Relaxed crystal structures

Li3SnBi2 (I41/amd), relaxed in r2SCAN:
{"group": "I4_1/amd", "origin": 2, "cell": {"a": 4.485, "c": 28.242}, "sites": [["Li", "4a", 0, 0.75, 0.125], ["Li", "8e", 0, 0.25, 0.039], ["Sn", "4b", 0, 0.25, 0.375], ["Bi", "8e", 0, 0.25, 0.2031]]}

K2LiBi (Cmcm), relaxed in r2SCAN:
{"group": "Cmcm", "cell": {"a": 10.709, "b": 8.775, "c": 6.375}, "sites": [["K", "8g", 0.1688, 0.635, 0.25], ["Li", "4a", 0, 0, 0], ["Bi", "4c", 0, 0.2546, 0.25]]}

LiSrBi (F-43m), relaxed in r2SCAN:
{"group": "F-43m", "cell": {"a": 7.532}, "sites": [["Bi", "4a", 0, 0, 0], ["Li", "4d", 0.75, 0.75, 0.75], ["Sr", "4c", 0.25, 0.25, 0.25]]}

Li3ScBi2 (I-42d), relaxed in r2SCAN:
{"group": "I-42d", "cell": {"a": 6.791, "c": 13.425}, "sites": [["Sc", "4a", 0, 0, 0], ["Li", "4b", 0, 0, 0.5], ["Li", "8c", 0, 0, 0.2566], ["Bi", "8d", 0.2408, 0.25, 0.125]]}

Li3YBi2 (I-42d), relaxed in r2SCAN:
{"group": "I-42d", "cell": {"a": 6.97, "c": 13.78}, "sites": [["Y", "4a", 0, 0, 0], ["Li", "4b", 0, 0, 0.5], ["Li", "8c", 0, 0, 0.257], ["Bi", "8d", 0.2542, 0.25, 0.125]]}

Li3LuBi2 (I-42d), relaxed in r2SCAN:
{"group": "I-42d", "cell": {"a": 6.896, "c": 13.648}, "sites": [["Lu", "4a", 0, 0, 0], ["Li", "4b", 0, 0, 0.5], ["Li", "8c", 0, 0, 0.256], ["Bi", "8d", 0.2496, 0.25, 0.125]]}
